Relaxed surfaces of BaSr7Ga4Nb4O24 (P3m1)

Miller indices refer to the conventional cell with roughly a = 5.6 Å, c = 18.6 Å. A slab's termination, or an adsorbate's site, needn't be the most stable one. Unless it was free, the lattice is the bulk crystal's, which may come from another functional.

A (10-10) slab (3 Ba, 12 Ga, 12 Nb, 72 O and 21 Sr atoms), relaxed in r2SCAN with the first 44 atoms held:
120
Lattice="5.6301 0 0 0 18.505 0 0 0 30.4374" pbc="T T F"
O 1.399 4.673 12.776
O 4.231 4.673 12.776
O 1.417 13.89 12.786
O 4.213 13.89 12.786
Sr 2.815 2.008 13.593
O 0 2.399 13.594
Ga 2.815 5.747 13.593
Sr 2.815 9.279 13.593
Nb 2.815 12.792 13.593
O 0 16.121 13.588
Sr 2.815 16.312 13.593
O 0 9.254 13.677
O 1.424 6.914 14.396
O 4.206 6.914 14.396
O 1.418 11.605 14.4
O 4.212 11.605 14.4
O 1.328 18.497 14.452
O 4.302 18.497 14.452
Ga 0 1.383 15.218
Sr 0 4.604 15.218
O 2.815 4.673 15.228
Nb 0 7.955 15.218
Ga 0 10.625 15.218
Sr 0 13.843 15.218
O 2.815 13.89 15.208
Nb 0 17.19 15.218
O 1.407 2.399 16.031
O 4.223 2.399 16.031
O 1.335 9.254 15.989
O 4.295 9.254 15.989
O 1.412 16.121 16.034
O 4.218 16.121 16.034
Ba 2.815 0.021 16.844
Nb 2.815 3.583 16.844
Sr 2.815 7.124 16.844
Sr 2.815 11.234 16.844
Ga 2.815 14.962 16.844
O 0 18.497 16.752
O 0 6.914 16.862
O 0 11.605 16.856
O 1.416 4.673 17.652
O 4.214 4.673 17.652
O 1.398 13.89 17.662
O 4.232 13.89 17.662
O 5.567 13.844 7.518
O 5.545 4.5 7.636
Sr 0.156 2.346 8.577
Sr 5.439 16.202 8.697
O 2.956 9.299 8.792
O 2.895 15.797 8.836
O 2.583 2.568 8.871
Ga 5.593 5.719 8.855
Sr 5.509 9.109 8.916
Nb 0.204 12.77 8.91
O 1.895 12.013 9.186
O 1.239 18.147 9.344
O 4.156 6.828 9.447
O 1.239 7.016 9.386
O 4.05 18.46 9.379
O 4.612 11.443 9.479
Nb 2.709 17.223 10.053
Ga 2.914 1.439 10.244
Nb 2.76 7.944 10.207
Ga 2.889 10.67 10.192
Sr 2.824 4.495 10.344
O 0.075 13.969 10.301
O 0.09 4.753 10.454
Sr 2.887 14.057 10.598
O 1.437 9.425 10.875
O 4.32 2.421 11.088
O 4.128 9.173 11.101
O 4.312 16.158 11.127
O 1.443 2.4 11.275
O 1.526 16.112 11.286
O 2.783 0.099 11.665
Ba 5.609 18.484 11.829
O 2.687 6.979 11.917
O 2.882 11.631 11.881
Nb 0.047 3.518 11.985
Sr 5.587 6.953 12.017
Ga 0.025 15.093 11.984
Sr 5.593 11.137 12.071
Sr 0.027 1.87 18.399
Ga 5.623 5.867 18.433
Nb 0.025 12.723 18.447
Sr -0.001 16.17 18.458
O 2.779 2.425 18.573
Sr 5.604 9.238 18.617
O 2.84 16.194 18.553
O 2.804 9.332 18.686
O 1.442 6.896 19.198
O 4.265 6.971 19.223
O 1.396 11.577 19.174
O 4.29 11.62 19.296
O 4.166 0.119 19.522
O 1.471 18.485 19.465
Sr 2.811 4.806 19.844
O 0.068 13.948 19.996
O 5.617 4.771 20.125
Sr 2.835 13.739 20.08
Ga 2.799 1.401 20.247
Ga 2.868 10.675 20.179
Nb 2.75 7.999 20.298
Nb 2.814 17.173 20.27
O 1.299 9.034 20.977
O 4.109 9.222 20.978
O 4.335 16.165 20.981
O 1.269 2.355 21.063
O 1.433 16.096 21.086
O 3.987 2.635 21.212
Nb 5.562 3.591 21.537
O 2.609 11.835 21.547
O 2.931 6.597 21.551
Ga 0.017 14.928 21.592
O 2.804 0.02 21.699
Sr 5.507 7.046 21.657
Sr 0.148 11.584 21.813
Ba 0.003 18.435 21.807
O 5.53 13.728 22.823
O 0.051 4.7 22.924

A (11-20) slab (4 Ba, 16 Ga, 16 Nb, 96 O and 28 Sr atoms), relaxed in r2SCAN with the first 64 atoms held:
160
Lattice="9.7516 0 0 0 18.505 0 0 0 27.0924" pbc="T T F"
Ba 8.126 0.021 12.139
Ga 4.876 1.383 12.139
Sr 1.625 2.008 12.139
O 6.5 2.399 12.139
Nb 8.126 3.583 12.139
Sr 4.876 4.604 12.139
O 9.742 4.673 12.139
Ga 1.625 5.747 12.139
O 3.232 6.914 12.139
Sr 8.126 7.124 12.139
Nb 4.876 7.955 12.139
Sr 1.625 9.279 12.139
O 6.417 9.254 12.139
Ga 4.876 10.625 12.139
Sr 8.126 11.234 12.139
O 3.238 11.605 12.139
Nb 1.625 12.792 12.139
Sr 4.876 13.843 12.139
O 0.011 13.89 12.139
Ga 8.126 14.962 12.139
O 6.506 16.121 12.139
Sr 1.625 16.312 12.139
Nb 4.876 17.19 12.139
O 3.342 18.497 12.139
O 4.064 2.399 13.545
O 8.939 2.399 13.547
O 7.318 4.673 13.538
O 0.822 6.914 13.53
O 4.105 9.254 13.473
O 0.819 11.605 13.535
O 2.433 13.89 13.537
O 8.936 16.121 13.542
O 5.643 18.497 13.467
O 2.443 4.673 13.554
O 5.698 6.914 13.562
O 8.981 9.254 13.619
O 5.695 11.605 13.557
O 7.308 13.89 13.555
O 4.061 16.121 13.551
O 0.767 18.497 13.626
Ba 3.251 0.021 14.954
Ga 0 1.383 14.954
Sr 6.501 2.008 14.954
O 1.624 2.399 14.954
Nb 3.251 3.583 14.954
Sr 0 4.604 14.954
O 4.866 4.673 14.954
Ga 6.501 5.747 14.954
O 8.108 6.914 14.954
Sr 3.251 7.124 14.954
Nb 0 7.955 14.954
O 1.541 9.254 14.954
Sr 6.501 9.279 14.954
Ga 0 10.625 14.954
Sr 3.251 11.234 14.954
O 8.114 11.605 14.954
Nb 6.501 12.792 14.954
Sr 0 13.843 14.954
O 4.886 13.89 14.954
Ga 3.251 14.962 14.954
O 1.631 16.121 14.954
Sr 6.501 16.312 14.954
Nb 0 17.19 14.954
O 8.218 18.497 14.954
O 0.921 6.793 8.012
O 8.812 16.021 8.004
O 0.827 0.053 8.087
O 2.527 4.601 8.051
O 7.172 13.824 8.053
O 4.359 2.153 8.18
O 8.898 9.34 8.166
O 5.523 11.214 8.25
O 1.779 15.99 9.04
Nb 3.431 3.457 9.118
O 5.062 4.786 9.139
O 7.96 6.831 9.096
Nb 9.743 7.872 9.087
Nb 6.336 12.636 9.131
O 4.577 13.821 9.123
Nb 0.02 17.104 9.051
Ba 3.189 0.044 9.222
O 8.302 0.043 9.317
Sr 3.081 6.761 9.346
Sr 0.4 4.605 9.407
O 1.478 9.287 9.373
Sr 6.696 9.359 9.445
Sr 9.355 13.855 9.397
Sr 6.688 15.982 9.36
Ga 0.185 1.214 9.516
Sr 6.486 1.942 9.508
O 1.698 2.391 9.466
Ga 6.528 5.775 9.533
Ga 9.612 10.482 9.544
Sr 3.322 11.163 9.473
O 8.082 11.642 9.526
Ga 3.226 14.965 9.533
O 0.913 11.748 10.508
O 8.908 2.469 10.56
O 5.68 6.998 10.64
O 4.161 16.197 10.584
O 7.329 4.658 10.74
O 2.546 4.763 10.734
O 0.7 6.905 10.728
O 7.193 14.002 10.72
O 9.053 16.128 10.707
O 0.881 18.45 10.738
O 5.639 0.002 10.772
O 4.153 2.503 10.832
O 8.932 9.243 10.811
O 4.13 9.253 10.761
O 5.632 11.74 10.865
O 2.433 13.989 10.852
O 0.756 11.74 16.227
O 7.309 13.989 16.24
O 0.763 0.002 16.32
O 9.029 2.503 16.26
O 4.056 9.243 16.282
O 9.006 9.253 16.331
O 2.454 4.658 16.352
O 7.422 4.763 16.358
O 5.576 6.905 16.364
O 2.317 14.002 16.373
O 4.178 16.128 16.386
O 5.757 18.45 16.354
O 4.032 2.469 16.532
O 0.804 6.998 16.452
O 9.037 16.197 16.509
O 5.789 11.748 16.584
Ga 4.736 10.482 17.549
Ga 5.06 1.214 17.576
Sr 1.611 1.942 17.584
O 6.574 2.391 17.627
Ga 1.653 5.775 17.56
Sr 1.82 9.359 17.648
Sr 8.197 11.163 17.619
O 3.206 11.642 17.566
Ga 8.101 14.965 17.559
Sr 5.276 4.605 17.686
Sr 7.957 6.761 17.746
O 6.354 9.287 17.719
Sr 4.479 13.855 17.695
Sr 1.812 15.982 17.733
O 3.426 0.043 17.776
Ba 8.065 0.044 17.87
Nb 8.307 3.457 17.975
O 0.186 4.786 17.953
O 3.085 6.831 17.996
Nb 4.867 7.872 18.005
Nb 1.46 12.636 17.961
O 9.453 13.821 17.97
Nb 4.896 17.104 18.041
O 6.655 15.99 18.053
O 0.647 11.214 18.843
O 9.235 2.153 18.913
O 4.022 9.34 18.927
O 5.702 0.053 19.005
O 7.402 4.601 19.041
O 2.296 13.824 19.039
O 5.797 6.793 19.08
O 3.936 16.021 19.089

A (10-10) slab (3 Ba, 12 Ga, 12 Nb, 72 O and 21 Sr atoms), relaxed in r2SCAN with the first 76 atoms held:
120
Lattice="5.6301 0 0 0 18.505 0 0 0 33.6904" pbc="T T F"
Sr 2.815 2.008 12.776
O 0 2.399 12.777
Ga 2.815 5.747 12.776
Sr 2.815 9.279 12.776
Nb 2.815 12.792 12.776
O 0 16.121 12.771
Sr 2.815 16.312 12.776
O 0 9.254 12.86
O 1.424 6.914 13.579
O 4.206 6.914 13.579
O 1.418 11.605 13.582
O 4.212 11.605 13.582
O 1.328 18.497 13.634
O 4.302 18.497 13.634
Ga 0 1.383 14.401
Sr 0 4.604 14.401
O 2.815 4.673 14.411
Nb 0 7.955 14.401
Ga 0 10.625 14.401
Sr 0 13.843 14.401
O 2.815 13.89 14.39
Nb 0 17.19 14.401
O 1.407 2.399 15.213
O 4.223 2.399 15.213
O 1.335 9.254 15.172
O 4.295 9.254 15.172
O 1.412 16.121 15.216
O 4.218 16.121 15.216
O 0 18.497 15.935
Ba 2.815 0.021 16.026
Nb 2.815 3.583 16.026
O 0 6.914 16.045
Sr 2.815 7.124 16.026
Sr 2.815 11.234 16.026
O 0 11.605 16.039
Ga 2.815 14.962 16.026
O 1.416 4.673 16.834
O 4.214 4.673 16.834
O 1.398 13.89 16.844
O 4.232 13.89 16.844
O 2.815 16.121 17.646
Sr 0 2.008 17.652
O 2.815 2.399 17.652
Ga 0 5.747 17.652
Sr 0 9.279 17.652
O 2.815 9.254 17.736
Nb 0 12.792 17.652
Sr 0 16.312 17.652
O 1.391 6.914 18.455
O 4.239 6.914 18.455
O 1.397 11.605 18.458
O 4.233 11.605 18.458
O 1.487 18.497 18.51
O 4.143 18.497 18.51
Ga 2.815 1.383 19.277
Sr 2.815 4.604 19.277
O 0 4.673 19.286
Nb 2.815 7.955 19.277
Ga 2.815 10.625 19.277
Sr 2.815 13.843 19.277
O 0 13.89 19.266
Nb 2.815 17.19 19.277
O 1.48 9.254 20.047
O 4.15 9.254 20.047
O 1.408 2.399 20.089
O 4.222 2.399 20.089
O 1.403 16.121 20.092
O 4.227 16.121 20.092
O 2.815 18.497 20.81
Ba 0 0.021 20.902
Nb 0 3.583 20.902
O 2.815 6.914 20.921
Sr 0 7.124 20.902
Sr 0 11.234 20.902
O 2.815 11.605 20.915
Ga 0 14.962 20.902
O 2.815 2.817 7.928
Sr 0 2.001 8.122
O 1.536 0.064 8.835
O 4.094 0.064 8.835
Ga 2.815 1.522 9.186
O 0 4.734 9.626
Sr 2.815 4.637 9.719
Nb 2.815 17.261 9.683
O 1.392 16.068 10.282
O 4.238 16.068 10.282
O 1.415 2.348 10.359
O 4.215 2.348 10.359
Nb 0 3.535 11.13
Ba 0 18.498 11.11
O 2.815 6.932 11.18
Ga 0 15.04 11.189
O 2.815 18.241 11.234
Sr 0 6.785 11.319
O 1.41 13.805 11.927
O 4.22 13.805 11.927
O 1.39 4.626 12.013
O 4.24 4.626 12.013
O 1.43 13.836 21.651
O 4.2 13.836 21.651
O 1.406 4.581 21.755
O 4.224 4.581 21.755
O 0 9.041 22.422
Sr 2.815 15.964 22.367
Ga 2.815 5.819 22.476
Nb 2.815 12.736 22.535
O 0 16.081 22.527
Sr 2.815 9.241 22.592
O 1.408 11.546 23.295
O 4.222 11.546 23.295
O 1.431 6.864 23.355
O 4.2 6.864 23.355
Sr 0 13.867 23.945
Nb 0 8.04 23.959
O 2.815 13.934 24.051
Ga 0 10.767 24.46
O 1.297 9.318 24.801
O 4.333 9.318 24.801
Sr 2.815 11.251 25.535
O 0 12.051 25.729

A (01-11) slab (3 Ba, 12 Ga, 12 Nb, 72 O and 21 Sr atoms), relaxed in r2SCAN with the first 47 atoms held:
120
Lattice="5.6301 0 0 -2.815 19.1366 0 0 0 29.9446" pbc="T T F"
Ga 2.815 7.628 12.135
Ga 0 12.759 12.464
O 1.424 8.961 12.615
O 4.206 8.961 12.615
Ga 2.815 17.367 12.931
O 0 4.39 12.989
Sr 2.815 4.013 13.088
Nb 0 10.177 13.144
O -1.335 11.629 13.559
O 1.335 11.629 13.559
O 0 14.123 13.798
Sr 2.815 13.761 13.881
Sr 0 6.936 13.998
O 2.815 7.005 13.99
O -1.398 16.539 13.995
O 1.398 16.539 13.995
O 2.815 18.9 14.202
Sr 0 19.086 14.159
O 1.328 2.281 14.432
O 4.302 2.281 14.432
Ga 0 3.822 14.819
Sr 2.815 9.787 14.928
O 0 9.589 14.999
Nb 0 15.683 15.055
O 1.407 5.011 15.346
O 4.223 5.011 15.346
Nb 0 1.213 15.506
Nb 2.815 6.364 15.83
Sr 0 12.286 15.95
O 2.815 12.282 16.038
O -1.397 14.74 16.138
O 1.397 14.74 16.138
O 1.416 7.623 16.334
O 4.214 7.623 16.334
O 0 17.156 16.337
Sr 2.815 17.113 16.359
O 1.412 0.387 16.567
O 4.218 0.387 16.567
O 0 2.867 16.656
Ba 2.815 2.919 16.737
Ga 0 8.87 16.85
Ga 2.815 14.001 17.179
O -1.391 10.203 17.33
O 1.391 10.203 17.33
Ga 0 18.609 17.646
O 2.815 5.632 17.704
Sr 0 5.255 17.803
O 3.191 7.613 7.605
O 2.646 3.441 8.235
O 1.112 9.894 8.336
Nb 2.757 9.11 8.531
Sr 0.164 2.999 8.567
O 1.916 15.559 8.934
Ga 0.161 15.837 8.876
O 4.111 10.253 9.053
Sr 0.018 12.103 9.062
O -1.033 14.564 9.099
Sr 2.858 5.707 9.159
O 0.157 5.617 9.26
O 2.436 12.692 9.387
O -0.235 17.482 9.434
O 1.451 1.038 9.697
O 4.145 1.026 9.653
Sr 2.835 17.863 9.699
Ga 2.872 2.665 9.859
O 2.552 8.338 10.25
Sr -0.022 8.422 10.273
Nb 2.83 14.253 10.291
O 4.281 3.712 10.618
Nb 2.798 0.098 10.76
O 1.455 3.69 10.76
Nb 0.052 5.116 11.093
O 0.096 11.069 11.303
Sr 2.85 11.036 11.367
O 1.274 13.812 11.441
O 4.239 6.448 11.481
O -1.56 13.384 11.511
O 2.993 15.94 11.474
O 1.394 6.388 11.665
O 1.391 18.188 11.742
O -1.412 18.314 11.842
Sr -0.054 15.977 11.9
O 2.861 1.513 11.988
Ba 0.008 1.708 12.076
Nb 2.769 11.411 17.884
O 1.451 12.871 18.229
O -1.516 12.87 18.371
Sr -0.003 15.12 18.37
O 2.673 15.395 18.407
Sr 2.858 8.159 18.63
O 0.115 8.248 18.673
O -1.192 17.472 18.738
O 1.603 17.939 18.753
O 2.677 1.009 18.856
Sr -0.004 1.34 18.976
O 4.142 3.561 19.123
O 1.445 3.731 19.205
Ga 2.856 5.063 19.645
O 2.606 10.714 19.654
Nb 2.867 16.908 19.808
O 4.474 6.178 20.058
O 1.563 6.458 20.187
Sr -0.143 11.112 20.185
Nb 2.815 2.459 20.359
Nb 0.062 7.643 20.405
Sr 2.815 13.27 20.685
O -1.592 15.396 20.799
O 1.198 16.143 20.834
O 4.139 8.723 20.877
Sr 0.035 18.52 20.916
O 4.197 1.496 21.117
O -2.386 18.068 21.127
O 1.341 1.7 21.159
O 0.446 13.232 21.245
O 1.191 9.038 21.29
O 2.895 4.122 21.402
Ga 2.818 9.914 21.424
Ga 0.02 14.917 21.369
Ba 0.018 3.948 21.495
O 3.605 11.388 21.996

A (10-11) slab (3 Ba, 12 Ga, 12 Nb, 72 O and 21 Sr atoms), relaxed in r2SCAN with the first 48 atoms held:
120
Lattice="5.6301 0 0 2.815 19.1366 0 0 0 29.9446" pbc="T T F"
Nb 2.815 15.38 12.099
Sr 5.63 9.206 12.153
Ga 2.815 3.487 12.327
O 2.815 9.562 12.26
O 4.227 14.139 12.615
O 7.033 14.139 12.615
Ga 2.815 17.989 12.786
Ga 5.63 12.812 13.103
Sr 2.815 6.902 13.226
O 5.63 6.856 13.301
O 1.424 4.411 13.401
O 4.206 4.411 13.401
O 2.815 2.031 13.634
Sr 5.63 1.967 13.607
O 4.213 11.567 13.621
O 7.047 11.567 13.621
O 4.222 18.764 13.83
O 7.038 18.764 13.83
O 2.815 16.253 13.915
Ba 5.63 16.259 14.011
Nb 2.815 10.299 14.122
Nb 5.63 5.208 14.461
O 1.418 8.946 14.599
O 4.212 8.946 14.599
Nb 2.815 0.566 14.919
O 5.63 13.52 14.965
Sr 2.815 13.703 15.018
Ga 5.63 7.79 15.141
O 1.335 6.267 15.537
O 4.295 6.267 15.537
O 5.63 3.782 15.785
Sr 2.815 3.99 15.821
O 1.416 1.414 15.977
O 4.214 1.414 15.977
O 2.815 10.95 15.963
Sr 5.63 10.902 15.961
Sr 2.815 17.766 16.089
O 5.63 18.143 16.189
O 4.302 15.597 16.405
O 6.958 15.597 16.405
Nb 5.63 14.138 16.814
Sr 2.815 7.964 16.868
Ga 5.63 2.245 17.042
O 5.63 8.32 16.974
O 4.218 12.897 17.33
O 7.042 12.897 17.33
Ga 5.63 16.747 17.501
Ga 2.815 11.569 17.818
O 3.648 15.19 7.865
Ga 2.829 13.785 8.543
O 2.949 8.095 8.601
O 5.885 17.218 8.632
Ga 5.673 18.947 8.578
Sr 5.536 7.812 8.721
O 6.797 13.001 8.695
O 1.272 5.724 8.822
O 6.011 3.025 8.914
O 4.153 5.479 8.874
O 4.095 0.977 9.072
Sr 2.839 3.37 9.057
O 4.123 12.581 9.106
Ba 2.85 17.249 9.088
O 1.302 0.417 9.165
Nb 2.759 6.44 9.626
Nb 5.709 11.552 9.563
Sr 5.485 15.029 9.742
O 1.643 10.46 9.804
O 4.579 10.022 9.867
Nb 5.687 1.788 10.175
Ga 2.863 9.029 10.33
O 2.686 14.67 10.303
O 1.411 7.72 10.758
O 4.099 7.491 10.918
Sr 5.585 5.285 11.024
O 2.644 5.009 11.131
O 4.368 2.763 11.234
O 1.59 2.354 11.274
O 5.71 12.156 11.298
Sr 2.847 12.143 11.362
O 5.507 0.246 11.549
Sr 2.817 0.003 11.607
O 4.15 16.835 11.631
O 7.129 16.849 11.702
Sr 5.648 5.753 17.841
O 2.915 5.521 17.931
Sr 2.767 0.823 18.073
O 1.381 3.223 18.104
O 4.195 3.047 18.204
O 6.999 10.372 18.313
O 4.223 10.366 18.44
O 0.179 0.825 18.492
O 4.121 17.429 18.494
O 6.962 17.761 18.52
Ba 2.824 15.004 18.69
O 5.677 15.023 18.67
Nb 5.668 9.064 18.853
Nb 2.812 4.111 19.156
O 1.454 7.654 19.159
O 4.304 7.624 19.305
O 2.67 12.25 19.742
Sr 5.631 12.368 19.672
Nb 2.853 18.3 19.699
Ga 2.855 6.646 20.079
O 1.445 5.088 20.19
Sr 5.655 2.792 20.253
O 4.157 5.001 20.287
O 2.559 2.387 20.516
O 5.745 9.56 20.694
O 8.071 16.804 20.698
Sr 2.85 9.671 20.815
Sr 5.647 16.104 20.93
O 4.625 18.605 20.876
O 4.743 0.502 21.012
Ga 2.986 0.758 21.096
O 4.178 14.174 21.111
Sr 5.768 6.962 21.368
Nb 2.782 13.03 21.477
O 6.8 13.899 21.512
O 2.656 7.418 21.706
O 3.057 11.524 22.448

A (11-21) slab (4 Ba, 16 Ga, 16 Nb, 96 O and 28 Sr atoms), relaxed in r2SCAN with the first 66 atoms held:
160
Lattice="9.7516 0 0 4.8758 18.7179 0 0 0 28.9368" pbc="T T F"
Ga 13.002 13.945 12.227
O 5.698 5.779 12.392
O 10.574 5.775 12.424
O 11.382 15.091 12.401
Sr 6.501 15.279 12.43
Nb 9.752 16.148 12.562
O 8.981 8.101 12.688
O 4.105 8.079 12.832
O 8.218 17.44 12.758
Ba 13.002 17.469 12.763
Ga 4.876 0.097 12.967
Sr 1.625 0.715 13.062
O 6.5 1.101 13.12
O 5.695 10.416 13.102
O 10.57 10.413 13.124
Nb 8.126 2.272 13.298
O 7.308 12.675 13.448
Sr 4.876 3.281 13.452
O 9.742 3.349 13.462
O 12.184 12.673 13.466
Ga 1.625 4.412 13.624
O 3.232 5.565 13.799
Sr 8.126 5.773 13.831
O 4.061 14.88 13.788
O 8.936 14.879 13.797
Nb 4.876 6.594 13.956
O 10.518 17.24 14.071
O 6.417 7.878 14.151
Sr 11.377 7.903 14.155
O 5.643 17.216 14.228
Ga 4.876 9.234 14.357
Sr 8.126 9.836 14.449
O 4.064 0.89 14.511
O 8.939 0.889 14.512
O 3.238 10.203 14.505
Nb 11.377 11.376 14.683
O 7.318 3.139 14.846
Sr 4.876 12.416 14.841
O 9.762 12.462 14.848
O 2.443 3.137 14.862
Ga 8.126 13.522 15.01
O 5.698 5.351 15.207
O 10.574 5.356 15.175
O 6.506 14.668 15.184
Sr 11.377 14.856 15.213
Nb 4.876 15.724 15.345
O 4.105 7.677 15.471
Ba 8.126 17.046 15.546
O 13.094 17.016 15.541
O 8.981 7.656 15.615
Sr 6.501 0.292 15.845
Ga 4.876 18.391 15.75
O 1.624 0.678 15.903
O 5.695 9.989 15.907
O 10.57 9.992 15.886
Nb 3.251 1.849 16.081
O 4.866 2.926 16.245
Sr 9.752 2.858 16.235
O 7.308 12.249 16.249
O 12.184 12.252 16.231
Ga 6.501 3.988 16.407
O 8.108 5.142 16.582
Sr 3.251 5.349 16.614
O 4.061 14.455 16.58
O 8.936 14.457 16.571
Nb 9.752 6.171 16.739
O 12.104 13.403 8.048
O 13.695 15.618 8.254
O 5.691 18.069 8.785
O 9.637 13.61 9.091
O 4.341 1.418 9.204
O 3.027 11.064 9.167
Nb 11.349 12.207 9.211
Sr 4.652 13.01 9.259
O 6.652 15.435 9.306
O 2.534 3.876 9.425
Sr 11.573 15.384 9.506
Nb 4.919 16.45 9.486
O 10.606 5.974 9.736
Ga 8.085 14.293 9.663
Ba 8.041 17.892 9.881
O 13.165 17.925 9.999
O 8.827 8.479 10.12
Nb 3.406 2.575 10.318
Ga 0.158 0.278 10.359
Sr 6.483 1.035 10.437
O 10.348 11.017 10.447
O 1.676 1.469 10.495
O 5.072 3.868 10.53
O 5.601 10.653 10.488
O 7.117 13.087 10.628
O 12.021 13.188 10.72
Sr 10.128 3.737 10.75
O 7.968 5.893 10.868
Nb 9.772 7.048 10.928
Ga 6.534 4.805 11.044
Sr 3.027 5.84 10.993
O 4.141 15.263 10.958
O 8.84 15.362 11.039
O 11.276 8.269 11.314
Sr 6.74 8.453 11.436
O 5.736 17.574 11.402
O 10.501 17.639 11.403
Ga 9.657 9.649 11.491
Sr 3.154 10.243 11.518
O 8.917 1.377 11.637
Nb 6.414 11.687 11.803
O 4.141 1.394 11.882
O 8.059 10.614 11.923
O 7.316 3.504 12.09
O 2.565 3.602 12.122
Sr 9.637 12.74 12.121
O 4.784 12.818 12.088
Sr 6.45 7.426 16.775
O 11.239 7.508 16.908
Sr 3.224 9.388 16.999
O 5.635 16.749 16.976
O 10.643 16.653 16.965
Ga 9.747 8.864 17.1
O 9.052 0.587 17.248
O 7.918 9.515 17.222
O 4.089 0.429 17.42
Nb 6.435 10.986 17.508
Sr 9.641 11.962 17.647
Ga 13.014 13.143 17.577
O 7.346 2.827 17.672
O 2.556 2.513 17.833
O 4.875 12.255 17.824
Sr 6.745 14.391 17.805
O 10.831 4.963 17.877
O 5.396 4.877 18.138
O 3.882 7.226 18.256
O 11.522 13.999 18.256
Ga 9.945 17.791 18.321
Nb 9.785 15.148 18.375
O 8.294 16.595 18.364
Ba 12.957 16.679 18.424
Sr 6.497 18.581 18.417
O 6.585 0.231 18.547
O 9.078 6.956 18.471
O 10.394 9.514 18.745
O 5.373 9.67 18.695
Sr 5.211 2.37 18.888
O 7.522 11.389 18.928
Ga 1.636 3.609 18.983
Nb 8.282 1.336 19.068
O 9.807 2.757 19.215
O 8.774 13.898 19.193
Sr 7.821 4.687 19.322
Sr 11.445 7.235 19.385
Ga 4.88 8.173 19.535
O 6.364 7.06 19.582
Sr 8.066 9.019 19.604
O 10.567 16.417 19.578
O 2.966 4.59 19.82
Nb 4.679 5.576 19.829
O 14.123 18.662 19.82
O 7.287 2.248 20.277
O 5.721 4.568 20.836
O 3.937 7.193 20.811
